Relaxed structures: R-3m Bi(0001) on I-42d CuAlS2(110)

7 cells of Bi(0001) on 3 of CuAlS2(110), with [10-10] along [1-10]; the film is strained by −1.0% and −4.8% in the plane and +4.6% along its normal. The learned potential PET-MAD placed the film on the substrate, for up to three pairs of terminations. DFT then relaxed up to 6 Å on each side of the interface, with the rest of the substrate held and the rest of the film rigid, and the same atoms of each slab alone.

The interface (Al30Bi42Cu30S60), relaxed in r2SCAN+rVV10:
162
Lattice="4.3384 6.0726 0 -14.9192 6.0726 0 0 0 43.2" pbc="T T F"
S -7.417 5.329 6.57
S -0.998 5.329 6.57
S -9.498 11.401 6.57
S -3.199 2.352 6.943
S -11.699 8.424 6.943
S -5.279 8.424 6.943
Al -7.75 3.421 7.492
Al -1.33 3.421 7.492
Cu -12.054 6.247 7.481
Cu -5.635 6.247 7.481
Cu 0.784 6.247 7.481
Al -9.831 9.493 7.492
Cu -8.305 5.835 8.591
Cu -1.885 5.835 8.591
Cu -10.386 11.908 8.591
S 0.036 2.184 8.752
Al -4.29 3.019 8.773
Al 2.129 3.019 8.773
S -10.584 5.283 8.843
S -4.165 5.283 8.843
S 2.254 5.283 8.843
S -8.464 8.257 8.752
S -2.045 8.257 8.752
Al -6.371 9.092 8.773
S -3.208 2.269 10.638
Cu -1.04 3.022 10.598
Al -11.686 6.083 10.639
Al -5.267 6.083 10.639
Al 1.153 6.083 10.639
S -11.708 8.342 10.638
S -5.289 8.342 10.638
Cu -9.54 9.095 10.598
Cu -3.121 9.095 10.598
S -7.402 5.323 10.667
S -0.983 5.323 10.667
S -9.483 11.396 10.667
Al 0 0 12.511
S 0.008 2.257 12.535
Cu -4.25 3.036 12.511
Cu 2.169 3.036 12.511
S -10.633 5.333 12.486
S -4.214 5.333 12.486
S 2.205 5.333 12.486
Al -8.5 6.073 12.511
Al -2.081 6.073 12.511
S -8.492 8.33 12.535
S -2.073 8.33 12.535
Cu -6.331 9.109 12.511
S -3.173 2.297 14.401
Al -7.46 3.036 14.377
Al -1.04 3.036 14.377
S -7.452 5.293 14.352
S -1.033 5.293 14.352
Cu -11.71 6.073 14.377
Cu -5.29 6.073 14.377
Cu 1.129 6.073 14.377
S -11.673 8.37 14.401
S -5.254 8.37 14.401
Al -9.54 9.109 14.377
S -9.533 11.366 14.352
Cu 0 0 16.242
S 0.036 2.297 16.218
Al -4.25 3.036 16.242
Al 2.169 3.036 16.242
Cu -8.5 6.073 16.242
Cu -2.081 6.073 16.242
S -8.464 8.37 16.218
S -2.044 8.37 16.218
Al -6.331 9.109 16.242
S -10.661 5.293 16.267
S -4.242 5.293 16.267
S 2.177 5.294 16.267
S -3.202 2.257 18.083
Cu -7.46 3.036 18.108
Cu -1.04 3.036 18.108
S -7.423 5.333 18.133
S -1.004 5.333 18.133
Al -11.71 6.073 18.108
Al -5.29 6.073 18.108
Al 1.129 6.073 18.108
S -11.702 8.33 18.083
S -5.283 8.33 18.083
Cu -9.54 9.109 18.108
S -9.504 11.406 18.133
S -10.619 5.329 19.943
S -4.186 5.311 19.934
Al -0.014 0.01 19.964
S -0.018 2.264 20
Cu -4.209 3.002 20.038
Cu 2.152 3.02 19.988
S 2.199 5.323 19.964
Al -8.48 6.073 19.975
Al -2.058 6.073 19.986
S -8.514 8.331 19.983
S -2.048 8.334 19.977
Cu -6.35 9.099 20.005
Al -7.424 3.043 21.831
S -7.379 5.305 21.788
S -0.962 5.297 21.807
S -5.205 8.312 21.825
Al -9.64 9.064 21.816
S -9.534 11.331 21.79
Al -1.043 3.032 21.881
Cu -11.643 5.902 21.944
Cu -5.159 5.988 21.888
S -11.733 8.264 21.873
S -3.178 2.274 21.97
Cu 1.261 6.025 21.966
Al -6.634 9.541 22.987
Cu -2.424 6.172 23.243
Cu 3.939 6.153 23.256
Cu -8.673 6.207 23.382
S -8.475 8.449 23.633
S -0.001 2.267 23.711
Al 2.127 3.045 23.7
Al -4.39 3.215 23.661
S -2.115 8.381 23.697
S 2.06 5.228 23.935
S -10.659 5.395 23.916
S -4.366 5.39 23.905
Bi -0.41 4.906 26.299
Bi -7.911 5.695 26.319
Bi -11.714 8.315 26.339
Bi -4.082 7.482 26.434
Bi -0.665 0.48 26.514
Bi -4.213 2.999 26.558
Bi -7.667 10.007 26.59
Bi -6.861 3.422 28.049
Bi -10.431 6.036 28.012
Bi 0.728 2.664 28.061
Bi -2.857 5.226 28.077
Bi -10.24 10.302 28.149
Bi 1.131 6.743 28.156
Bi -6.546 7.686 28.191
Bi -1.752 2.917 30.671
Bi 2.249 4.635 30.695
Bi -5.392 5.518 30.682
Bi -13.028 6.382 30.663
Bi -1.4 7.255 30.678
Bi -9.03 8.118 30.695
Bi -5.044 9.867 30.653
Bi -0.626 0.629 32.342
Bi -4.269 3.232 32.342
Bi -0.278 4.966 32.342
Bi -7.912 5.834 32.342
Bi -3.921 7.569 32.342
Bi -11.555 8.437 32.342
Bi -7.564 10.172 32.342
Bi 0.867 2.724 34.959
Bi -6.767 3.592 34.959
Bi -2.776 5.327 34.959
Bi -10.41 6.194 34.959
Bi 1.214 7.062 34.959
Bi -6.419 7.929 34.959
Bi -10.062 10.532 34.959
Bi -1.659 3.04 36.622
Bi -9.293 3.908 36.622
Bi 2.332 4.775 36.622
Bi -5.302 5.643 36.622
Bi -12.935 6.51 36.622
Bi -1.311 7.378 36.622
Bi -8.945 8.245 36.622

The strained slab of R-3m Bi(0001) alone (Bi42), relaxed in r2SCAN+rVV10:
42
Lattice="4.3384 6.0726 0 -14.9192 6.0726 0 0 0 24" pbc="T T F"
Bi -0.709 0.504 6.889
Bi -4.351 3.106 6.887
Bi -0.363 4.842 6.887
Bi -7.997 5.709 6.887
Bi -4.006 7.446 6.888
Bi -11.64 8.312 6.888
Bi -7.649 10.047 6.887
Bi 0.754 2.557 8.555
Bi -6.876 3.423 8.555
Bi -2.887 5.159 8.555
Bi -10.524 6.027 8.555
Bi 1.103 6.893 8.555
Bi -6.532 7.762 8.554
Bi -10.175 10.363 8.556
Bi -1.75 2.901 11.179
Bi 2.241 4.635 11.179
Bi -5.392 5.504 11.177
Bi -13.027 6.371 11.178
Bi -1.401 7.238 11.179
Bi -9.035 8.105 11.178
Bi -5.045 9.841 11.177
Bi -0.632 0.616 12.833
Bi -4.275 3.218 12.833
Bi -0.284 4.953 12.833
Bi -7.918 5.821 12.833
Bi -3.927 7.556 12.833
Bi -11.561 8.423 12.833
Bi -7.57 10.158 12.833
Bi 0.861 2.711 15.449
Bi -6.773 3.579 15.449
Bi -2.782 5.314 15.449
Bi -10.416 6.181 15.449
Bi 1.208 7.048 15.449
Bi -6.425 7.916 15.449
Bi -10.068 10.519 15.449
Bi -1.665 3.027 17.113
Bi -9.299 3.894 17.113
Bi 2.325 4.762 17.113
Bi -5.308 5.629 17.113
Bi -12.941 6.497 17.113
Bi -1.317 7.364 17.113
Bi -8.951 8.232 17.113
